Relaxed structures from a DFT study of an O vacancy near the interface of amorphous HfO2 on amorphous Al2O3

They can include metastable forms and reference structures, such as a clean host or a free molecule. Learned potentials proposed many of the starting structures, and made any amorphous part.

A periodic cell (Al52Hf40O157), relaxed in HSE06:
249
Lattice="11 0 0 0 11 0 0 0 23.3476" pbc="T T T"
Al 7.782 5.71 0.01
Al 3.307 7.156 0.014
O 0.771 4.502 0.187
Hf 0.061 6.532 0.241
Hf 1.178 9.493 0.338
Hf 4.707 2.276 0.429
O 9.68 3.051 0.515
O 3.776 5.444 0.492
O 2.383 0.177 0.553
O 7.118 7.241 0.621
Hf 8.177 1.824 0.807
Hf 4.51 9.987 0.977
O 10.037 8.19 1.147
Hf 8.058 8.925 1.078
O 1.735 7.588 1.154
O 4.406 7.827 1.332
O 8.581 10.959 1.477
O 7.476 4.97 1.616
O 1.023 2.003 1.716
Hf 5.334 5.798 1.845
O 6.311 9.812 1.784
O 5.058 3.733 1.946
O 4.415 1.121 1.992
O 10.223 5.616 2.046
Hf 0.086 3.799 2.235
O 0.883 9.776 2.36
O 7.073 1.751 2.627
O 3.426 9.927 2.655
Hf 2.369 0.725 2.753
Hf 2.849 7.997 3.057
Hf 10.622 8.273 3.14
O 3.745 6.209 3.193
O 8.422 8.993 3.159
Hf 8.384 5.241 3.388
Hf 7.361 10.864 3.364
O 6.526 6.431 3.495
O 9.539 3.481 3.559
Hf 5.292 2.657 3.678
O 1.153 7.092 3.703
O 3.479 1.837 4.111
O 9.394 6.936 4.185
O 7.037 3.914 4.346
O 1.269 0.798 4.423
Hf 2.419 5.095 4.388
O 8.955 0.495 4.473
O 4.433 4.288 4.55
Hf 7.438 7.892 4.74
O 6.313 9.688 4.69
O 3.241 8.441 4.948
Hf 8.379 2.439 5.038
O 10.778 9.094 4.975
O 6.446 1.507 5.137
Hf 10.771 0.065 5.476
O 1.818 3.49 5.451
Hf 5.697 5.497 5.671
O 7.747 5.965 5.675
O 5.72 7.508 5.875
O 1.476 6.039 6.043
Hf 4.639 9.261 6.011
O 4.144 0.224 6.067
Hf 2.62 1.622 6.055
O 10.272 2.004 6.138
O 10.149 5.132 6.132
Hf 10.625 7.186 6.095
O 8.519 8.611 6.212
O 1.407 0.015 6.816
O 4.31 2.771 6.874
O 8.174 3.173 6.863
O 3.975 5.585 6.886
Hf 0.711 4.153 7.024
Hf 5.619 1.226 7.2
O 0.973 8.186 7.334
O 9.91 10.597 7.41
O 7.723 0.835 7.52
O 6.391 4.96 7.53
Hf 8.487 5.106 7.463
Hf 7.928 9.843 7.588
Hf 2.627 6.922 7.736
O 5.885 10.102 7.651
O 1.645 2.445 7.792
O 9.606 6.961 7.829
O 3.733 8.676 7.855
Hf 9.445 1.799 8.057
O 10.112 3.799 8.384
Hf 4.76 4.154 8.434
O 1.501 5.347 8.443
Hf 0.67 9.931 8.363
O 3.886 0.785 8.659
O 5.916 2.457 8.839
O 0.028 0.829 9.347
O 4.107 5.935 9.403
O 8.377 9.226 9.372
Hf 4.306 9.927 9.439
O 8.437 5.484 9.512
Hf 2.232 1.67 9.606
O 3.201 3.528 9.67
O 2.143 10.337 9.741
O 2.185 7.314 9.938
Hf 9.439 7.339 9.86
O 10.985 8.711 9.916
O 8.891 2.192 9.968
O 5.792 8.473 10.044
Hf 2.196 5.248 10.341
O 5.887 10.988 10.385
Hf 9.605 4.055 10.512
O 0.8 3.79 10.565
Hf 5.564 1.984 10.79
O 5.613 4.026 10.825
Hf 4.577 7.144 10.946
O 10.543 6.059 11.012
Hf 7.256 9.628 11.07
O 3.706 1.498 11.228
O 3.639 8.955 11.243
Hf 10.217 0.842 11.278
Hf 1.524 8.884 11.35
O 8.396 7.883 11.497
O 1.292 1.45 11.576
O 8.285 0.27 11.751
O 8.277 4.446 12.043
O 3.208 5.976 12.041
O 10.17 2.693 12.1
Al 6.545 4.75 12.065
O 6.18 6.502 12.053
O 0 10.12 12.106
Al 0.871 3.168 12.231
O 6.476 2.068 12.636
Al 2.748 1.208 12.72
Al 10.753 6.271 12.77
O 1.116 7.453 12.843
Al 7.519 7.34 12.984
O 6.85 9.096 13
O 0.647 4.77 13.102
O 2.133 10.469 13.227
Al 8.129 1.337 13.293
O 2.235 2.9 13.364
O 4.253 0.651 13.637
O 9.085 6.335 13.571
O 9.832 0.734 13.675
Al 2.736 6.625 13.653
O 6.598 4.587 13.855
Al 0.341 10.673 13.874
Al 8.386 4.542 13.972
O 3.548 8.206 14.006
Al 5.639 1.562 14.142
O 8.637 2.806 14.277
Al 3.587 10.033 14.264
O 7.025 0.484 14.496
O 4.38 5.874 14.49
Al 1.517 4.082 14.679
O 6.765 7.304 14.744
Al 6.838 9.723 14.661
O 0.86 1.198 14.9
Al 10.216 2.108 14.908
Al 4.906 7.538 15.025
Al 5.395 4.613 15.12
O 1.948 5.832 15.08
O 10.822 9.633 15.213
O 10.829 3.805 15.344
O 5.185 9.508 15.292
O 5.235 2.8 15.368
O 8.225 9.18 15.619
O 8.43 5.19 15.803
O 3.083 10.824 15.779
Al 8.207 7.302 15.894
Al 2.193 1.348 16.037
O 2.404 3.197 15.99
O 9.976 7.075 16.216
O 9.639 1.208 16.319
Al 9.329 10.412 16.347
Al 10.241 5.174 16.44
Al 0.052 8.45 16.503
O 4.32 7.348 16.685
Al 2.264 6.248 16.816
O 5.85 4.878 16.874
Al 4.351 10.315 17
Al 5.512 2.403 17.142
O 1.62 7.914 17.152
O 5.309 0.732 17.349
Al 7.633 4.657 17.331
O 7.252 2.848 17.357
O 0.721 5.494 17.357
O 7.36 7.16 17.487
Al 8.51 1.648 17.562
O 10.356 9.699 17.631
O 8.019 10.971 17.607
O 2.482 1.55 17.746
Al 2.538 3.386 17.782
Al 5.62 7.625 17.816
O 9.597 4.374 17.95
O 3.19 5.175 17.898
O 5.526 9.342 18.023
O 2.959 10.07 18.196
O 4.412 3.17 18.405
Al 4.903 4.982 18.443
Al 2.116 8.659 18.682
Al 6.868 10.259 18.689
O 1.175 3.539 18.958
Al 0.158 5.034 19.034
O 9.129 2.046 19.133
O 7.621 5.12 19.068
Al 2.689 0.508 19.243
O 5.319 6.579 19.172
Al 10.698 10.379 19.236
Al 8.009 6.968 19.268
O 9.725 6.878 19.522
O 7.647 8.864 19.495
O 0.863 0.633 19.563
Al 8.824 3.834 19.589
O 0.678 8.986 19.674
O 3.054 7.92 19.945
O 1.118 6.251 19.96
O 6.706 0.426 20.092
Al 1.016 2.304 20.209
O 2.767 1.992 20.279
O 5.361 4.439 20.271
Al 3.989 3.215 20.381
O 9.456 10.781 20.394
Al 8.266 1.276 20.529
Al 0.01 7.553 20.456
O 3.78 10.643 20.532
O 10.272 4.214 20.561
Al 2.693 6.308 20.774
O 7.842 3.036 20.86
Al 5.727 6.092 20.982
O 7.26 6.987 20.989
O 2.989 4.532 21.114
Al 3.977 8.892 21.14
Al 5.283 0.305 21.246
Al 7.245 8.723 21.199
O 5.077 2.249 21.421
O 5.661 9.376 21.53
Al 6.395 3.492 21.644
O 4.322 6.973 21.711
O 0.503 2.414 21.925
Al 9.531 10.624 22.138
O 0.078 8.076 22.171
O 8.465 1.003 22.307
Al 10.382 3.856 22.375
O 6.41 5.098 22.41
O 1.94 6.336 22.421
O 8.382 9.301 22.43
O 9.448 5.52 22.751
O 3.111 8.973 22.782
Al 2.514 4.563 22.889
O 0.048 10.942 22.918
O 5.153 0.386 23.021
O 2.842 2.804 23.229
Al 1.36 1.595 23.316
O 6.631 2.721 23.302

A periodic cell (Al104Hf80O315, charge +2), relaxed in HSE06:
499
Lattice="11 11 0 -11 11 0 0 0 23.3476" pbc="T T T"
Al -3.226 5.723 0.026
Al 3.289 18.178 0.015
O 0.754 4.479 0.084
Hf 0.101 6.531 0.176
O 0.75 15.52 0.154
Hf 1.19 9.475 0.33
Hf 0.035 17.558 0.254
Hf 1.18 20.534 0.323
Hf -6.286 13.282 0.424
Hf 4.681 13.341 0.441
O -1.361 3.05 0.497
O 3.762 5.436 0.495
O 2.404 11.146 0.549
O -8.629 11.232 0.533
O -1.32 14.058 0.512
O 3.737 16.462 0.531
O 7.087 7.227 0.636
O -3.899 7.239 0.659
Hf -2.826 12.829 0.798
Hf 8.093 12.778 0.796
Hf 4.507 10.005 0.937
Hf -6.472 9.997 0.966
O 1.741 7.545 1.138
O -0.944 8.143 1.148
Hf -2.919 8.915 1.092
Hf 8.034 8.917 1.074
O 1.722 18.639 1.158
O -0.997 19.195 1.162
O -6.599 7.824 1.335
O 4.405 7.827 1.312
O -2.413 10.966 1.473
O 8.564 10.96 1.471
O -3.532 15.959 1.588
O 1.088 2.126 1.712
O -3.404 4.985 1.652
O 0.998 12.918 1.7
Hf 5.376 5.802 1.83
O -4.681 9.809 1.774
O 6.295 9.826 1.781
Hf -5.688 5.847 1.858
Hf -0.201 3.687 1.971
O -6.594 12.112 1.977
O 4.365 12.202 2.006
O -5.942 14.745 1.961
O 5.081 14.784 1.968
O -0.832 16.606 2.01
O -0.497 5.646 2.084
Hf 0.072 14.759 2.153
O 0.825 20.914 2.319
O 0.971 9.664 2.375
O -7.611 9.93 2.612
O 7.001 12.725 2.587
O -3.937 12.759 2.619
O 3.492 9.945 2.656
Hf -8.62 11.735 2.737
Hf 2.365 11.71 2.771
Hf 2.92 7.999 2.988
Hf -0.251 8.08 3.108
O -2.579 8.992 3.15
O 1.624 15.414 3.067
Hf 2.862 18.993 3.061
Hf -0.374 19.403 3.143
O 3.845 6.21 3.225
O 8.41 9.028 3.159
Hf -3.603 10.876 3.341
Hf -2.553 16.255 3.322
O 3.863 17.27 3.312
Hf 7.348 10.866 3.378
O -1.506 3.432 3.482
Hf -2.67 5.232 3.485
O -4.459 6.434 3.523
O -1.461 14.469 3.534
O -4.41 17.442 3.498
O 1.315 6.952 3.703
Hf 5.26 13.617 3.664
Hf -5.667 13.686 3.692
O 1.127 18.241 3.693
O -7.515 12.906 4.083
O -1.6 6.914 4.174
O 3.463 12.813 4.158
O -1.585 17.97 4.166
O 1.252 11.788 4.443
O -9.725 11.898 4.419
O 7.064 14.912 4.38
O -3.907 14.961 4.354
O -2.042 11.516 4.484
O 8.951 11.534 4.468
O 4.504 15.226 4.62
O -6.464 15.297 4.643
Hf 2.603 16.123 4.622
Hf -3.57 7.949 4.72
Hf 7.47 7.914 4.734
O 6.33 9.704 4.715
O -4.665 9.751 4.693
Hf 2.744 5.445 4.85
O 3.276 8.385 4.908
O -7.779 8.548 4.925
O -0.181 9.034 4.901
O -0.252 20.185 4.981
O 6.43 12.504 5.122
Hf 8.344 13.437 5.089
Hf -2.586 13.475 5.057
O -4.546 12.573 5.172
O 1.833 3.699 5.343
Hf -0.242 11.012 5.467
Hf 10.783 11.126 5.476
O 1.898 14.488 5.586
Hf -5.328 5.573 5.665
O -3.278 6.025 5.709
Hf -5.187 16.522 5.679
O -3.202 17.018 5.745
O 5.792 7.543 5.898
O -5.243 7.612 5.887
Hf 4.637 9.231 6.02
Hf -6.379 9.313 6.007
Hf -8.371 12.695 6.02
O 1.34 17.055 6.041
O -0.741 2.087 6.148
O -0.97 5.13 6.124
Hf -0.552 7.238 6.139
O 4.146 11.206 6.087
O -6.859 11.309 6.056
Hf 2.601 12.59 6.114
O -0.91 16.078 6.14
Hf -0.459 18.175 6.067
O 1.284 6.156 6.152
O -2.424 8.624 6.186
O 8.573 8.598 6.222
O -0.736 13.005 6.164
O 3.795 5.917 6.489
O 3.801 16.883 6.465
O 1.377 10.988 6.829
O -9.583 11.067 6.803
O -2.906 3.169 6.916
O -2.872 14.169 6.907
Hf 0.627 4.167 6.974
O 4.341 13.779 7.009
O -6.657 13.86 6.984
Hf 0.661 15.129 7.042
Hf 5.616 12.195 7.208
Hf -5.371 12.259 7.199
O 0.92 19.223 7.293
O 0.833 8.249 7.382
O -1.126 10.603 7.402
O 9.91 10.64 7.402
O -4.733 5.006 7.52
Hf -2.594 5.103 7.493
O -3.292 11.818 7.547
O 7.726 11.816 7.454
Hf -2.526 16.098 7.505
Hf -3.102 9.833 7.585
Hf 7.935 9.829 7.579
O -5.141 10.133 7.65
O -4.695 16.014 7.561
O 1.643 2.493 7.72
O 5.888 10.077 7.671
Hf 2.544 17.976 7.661
Hf 2.448 7.023 7.768
O -7.314 8.719 7.821
O 3.684 8.687 7.841
O 1.597 13.399 7.842
O -1.386 17.923 7.85
O -1.503 6.953 7.875
Hf -1.577 1.804 8.072
Hf -1.579 12.79 8.082
Hf 0.665 20.956 8.341
O -0.928 3.816 8.389
O 1.537 5.271 8.395
Hf 0.603 9.985 8.423
O -0.916 14.794 8.417
O 1.516 16.342 8.404
O -7.127 11.803 8.648
Hf 4.894 15.007 8.648
Hf -6.124 15.051 8.648
O 3.872 11.751 8.669
O 6.001 13.319 8.932
O -5.018 13.378 8.933
O 0.03 0.859 9.333
O 4.114 5.917 9.344
O 4.142 16.88 9.322
O -2.646 9.242 9.372
O 8.402 9.239 9.37
Hf -6.724 9.938 9.416
Hf 4.286 9.891 9.437
O -0.02 11.815 9.383
O -2.632 5.461 9.537
O -2.584 16.481 9.543
Hf -8.784 12.674 9.574
Hf 2.234 12.656 9.632
O 3.181 3.514 9.685
O -8.87 10.358 9.726
O 3.187 14.509 9.673
O 2.122 10.332 9.77
Hf -1.602 7.337 9.891
O 2.077 7.286 9.866
Hf -1.546 18.334 9.863
O 2.248 18.313 9.904
O 0.01 19.703 9.895
O -2.122 2.175 9.974
O 5.812 8.44 10.027
O -5.222 8.471 10.009
O -0.064 8.718 9.958
O -2.116 13.188 10.003
Hf 2.174 5.236 10.306
Hf 2.205 16.24 10.294
O 5.848 10.914 10.434
O -5.147 10.959 10.408
Hf -1.422 4.055 10.522
Hf -1.394 15.051 10.536
O 0.774 3.801 10.554
O 0.803 14.799 10.568
O -5.386 14.999 10.805
O 5.628 14.957 10.783
Hf -6.46 7.144 10.868
Hf 4.622 7.094 10.912
Hf -5.415 12.898 10.88
Hf 5.62 12.866 10.89
O -0.506 6.047 11.019
O -0.452 17.056 11.01
Hf -3.769 9.616 11.08
Hf 7.271 9.596 11.075
O 3.617 8.868 11.193
O -7.371 8.965 11.221
O -7.3 12.486 11.219
O 3.727 12.502 11.246
Hf -0.793 0.85 11.281
Hf -0.81 11.855 11.324
Hf 1.524 19.898 11.345
Hf 1.496 8.876 11.36
O -2.651 7.874 11.503
O -2.596 18.866 11.497
O 1.286 1.457 11.556
O 1.298 12.453 11.583
O -2.757 11.276 11.778
O 8.254 11.279 11.752
O -2.76 4.419 12.044
O 3.201 5.985 11.993
O -4.863 6.478 12.017
O 6.198 6.467 12.043
O 3.211 16.962 12.004
O -0.837 2.697 12.101
Al -4.491 4.734 12.055
O -0.001 10.126 12.125
O -0.812 13.709 12.126
O -2.729 15.42 12.059
Al -4.455 15.714 12.079
O -0.01 21.124 12.092
Al 0.867 3.173 12.22
Al 0.892 14.18 12.235
Al -8.265 12.206 12.712
Al 2.753 12.209 12.733
O -4.537 13.088 12.697
O 6.483 13.07 12.705
Al -0.268 6.26 12.776
O 1.099 7.44 12.829
Al -0.238 17.27 12.77
O 1.121 18.456 12.818
Al -3.534 7.316 12.98
O -4.189 9.084 13
O 6.86 9.074 13
Al -3.471 18.316 12.988
O 0.644 4.77 13.093
O 0.665 15.778 13.106
O -8.874 10.462 13.211
O 2.14 10.468 13.233
O 2.234 2.901 13.349
Al -2.884 12.328 13.34
Al 8.13 12.319 13.326
O 2.246 13.899 13.375
O -1.946 6.32 13.558
Al 2.737 6.617 13.626
O -6.751 11.644 13.624
O 4.272 11.636 13.629
O -1.91 17.321 13.568
Al 2.739 17.61 13.627
O -1.169 11.739 13.675
O 9.832 11.73 13.666
O -4.435 4.57 13.849
Al -10.663 10.667 13.872
Al 0.347 10.675 13.888
O -4.402 15.581 13.867
Al -2.643 4.528 13.968
O -7.459 8.196 13.992
O 3.541 8.201 13.994
Al -2.613 15.535 13.991
Al -5.382 12.544 14.19
Al 5.642 12.535 14.197
O -2.368 2.797 14.29
Al -7.423 10.022 14.256
Al 3.593 10.027 14.268
O -2.368 13.799 14.301
O 4.382 5.866 14.458
O -3.991 11.467 14.519
O 7.029 11.454 14.523
O 4.367 16.857 14.483
Al 1.517 4.083 14.669
O -4.257 7.296 14.738
O 6.763 7.301 14.745
Al -4.179 9.701 14.667
Al 6.839 9.688 14.668
Al 1.518 15.097 14.684
O 0.861 1.196 14.885
Al -0.779 2.108 14.907
O 0.862 12.198 14.908
Al -0.779 13.113 14.917
Al -6.116 7.524 15.019
Al 4.895 7.527 15.013
O 1.956 5.832 15.061
Al -5.614 15.609 15.124
Al 5.374 15.594 15.13
O 1.947 16.848 15.074
O -0.185 9.633 15.213
O -0.182 20.63 15.21
O -0.172 3.804 15.333
O -5.833 9.497 15.296
O 5.179 9.494 15.292
O -0.173 14.812 15.343
O -5.779 13.798 15.388
O 5.228 13.772 15.413
O -2.783 9.17 15.614
O 8.226 9.167 15.632
O -2.584 5.19 15.787
O -7.92 10.826 15.768
O 3.11 10.855 15.777
O -2.572 16.195 15.81
Al -2.801 7.294 15.881
Al -2.794 18.295 15.903
O 2.398 3.195 15.978
Al -8.812 12.347 16.031
Al 2.199 12.368 16.04
O 2.404 14.212 15.992
O -1.03 7.07 16.198
O -1.023 18.071 16.22
Al -1.683 10.406 16.347
O -1.364 12.203 16.318
O 9.647 12.204 16.317
Al -0.762 5.178 16.418
Al 9.322 10.407 16.356
Al -0.75 16.184 16.445
Al 0.043 8.445 16.499
Al 0.053 19.448 16.503
O -6.703 7.332 16.683
O 4.295 7.317 16.67
Al 2.281 6.258 16.796
Al 2.289 17.263 16.81
O -5.157 15.881 16.876
O 5.843 15.882 16.874
Al -6.656 10.313 16.993
Al 4.341 10.323 17.012
O 1.617 7.921 17.142
Al -5.488 13.401 17.156
Al 5.519 13.387 17.186
O 1.619 18.919 17.156
Al -3.375 4.668 17.318
O 0.725 5.498 17.328
O -5.691 11.728 17.347
Al -3.374 15.672 17.339
O 5.352 11.704 17.426
O -3.749 13.857 17.366
O 7.256 13.853 17.367
O 0.742 16.495 17.352
O -3.65 7.157 17.476
O -3.656 18.157 17.487
O -0.655 9.693 17.629
O -2.987 10.972 17.605
O 8.02 10.98 17.611
Al -2.493 12.65 17.56
Al 8.519 12.654 17.557
O -0.647 20.692 17.632
O -8.521 12.554 17.741
O 2.516 12.567 17.746
Al 2.527 3.39 17.768
Al -5.392 7.624 17.807
Al 5.6 7.611 17.803
Al 2.547 14.404 17.782
O -1.411 4.389 17.93
O 3.182 5.17 17.893
O 3.201 16.179 17.907
O -5.481 9.339 18.013
O 5.491 9.322 18.01
O -1.39 15.394 17.959
O -8.043 10.071 18.191
O 2.946 10.089 18.193
Al 4.893 4.977 18.439
O -6.596 14.165 18.408
O 4.426 14.176 18.43
Al 4.914 15.991 18.454
Al 2.111 8.671 18.667
Al -4.143 10.262 18.683
Al 6.804 10.306 18.657
Al 2.111 19.663 18.685
O 1.159 3.54 18.941
Al 0.156 5.046 18.997
O 1.189 14.541 18.959
Al 0.177 16.03 19.025
O -1.876 2.061 19.134
O -3.393 5.124 19.059
O -1.871 13.053 19.129
O -3.373 16.135 19.077
O -5.675 6.592 19.179
O 5.299 6.573 19.166
Al -0.305 10.392 19.223
Al -8.311 11.506 19.234
Al 2.687 11.525 19.245
Al -0.312 21.373 19.233
Al -3.007 6.978 19.262
Al -3.009 18.001 19.271
O -1.288 6.898 19.505
O -3.368 8.866 19.495
O 7.582 8.899 19.486
O -10.142 11.628 19.544
O 0.86 11.648 19.545
O -1.302 17.942 19.541
Al -2.191 3.846 19.565
Al -2.17 14.846 19.587
O 0.682 9.004 19.664
O 0.683 19.997 19.686
O 1.115 6.265 19.931
O 3.059 7.938 19.928
O 3.054 18.926 19.949
O 1.1 17.263 19.967
O -4.289 11.431 20.089
O 6.689 11.448 20.1
Al 1.01 2.292 20.174
Al 1.008 13.311 20.211
O -8.243 12.99 20.281
O 2.76 12.999 20.297
O -5.627 15.431 20.259
O 5.362 15.458 20.291
Al 0.005 7.569 20.422
O -1.54 10.784 20.394
O 9.448 10.789 20.394
Al -7.006 14.205 20.357
Al 3.978 14.231 20.388
O -0.743 4.262 20.517
O -7.213 10.649 20.525
O 3.785 10.658 20.534
Al -2.727 12.281 20.526
Al 8.258 12.282 20.523
Al -0.002 18.572 20.468
O -0.715 15.217 20.551
Al 2.7 6.319 20.725
Al 2.678 17.323 20.778
O -3.14 14.045 20.872
O 7.865 14.06 20.886
Al -5.28 6.114 20.998
Al 5.728 6.091 20.965
O -3.736 6.99 21.003
O -3.761 18.014 20.992
O 2.998 4.543 21.066
Al -7.02 8.901 21.139
Al 3.975 8.907 21.129
O 2.982 15.55 21.125
Al -3.751 8.73 21.202
Al 7.216 8.754 21.192
Al -5.711 11.31 21.239
Al 5.274 11.341 21.262
O -5.922 13.25 21.412
O 5.07 13.275 21.428
O -5.336 9.383 21.541
O 5.64 9.404 21.594
Al -4.605 14.495 21.627
Al 6.392 14.518 21.637
O -6.686 6.987 21.727
O 4.324 6.975 21.695
O 0.467 2.42 21.889
O 0.486 13.402 21.925
O 0.086 8.079 22.145
Al -1.463 10.623 22.136
Al 9.523 10.62 22.135
O 0.065 19.111 22.185
Al -0.631 3.883 22.271
O -2.529 12.003 22.308
O 8.445 12.002 22.307
O -4.605 5.116 22.44
O 1.954 6.334 22.384
O -2.604 9.294 22.437
O 8.361 9.309 22.435
Al -0.62 14.867 22.355
O -4.601 16.102 22.4
O 1.926 17.364 22.428
O -1.56 16.538 22.726
Al 2.532 4.569 22.828
O -1.558 5.496 22.772
O -7.881 9.003 22.787
O 3.1 8.961 22.77
O 0.059 10.929 22.924
O -10.965 10.977 22.911
Al 2.492 15.583 22.893
O -5.839 11.399 23.016
O 5.164 11.447 23.046
O -8.146 13.823 23.188
O 2.813 13.818 23.239
Al 1.391 1.634 23.271
Al 3.328 7.142 23.327
Al 1.35 12.558 23.304
O -4.371 13.728 23.296
O 6.617 13.757 23.302
Al -3.224 16.717 23.332
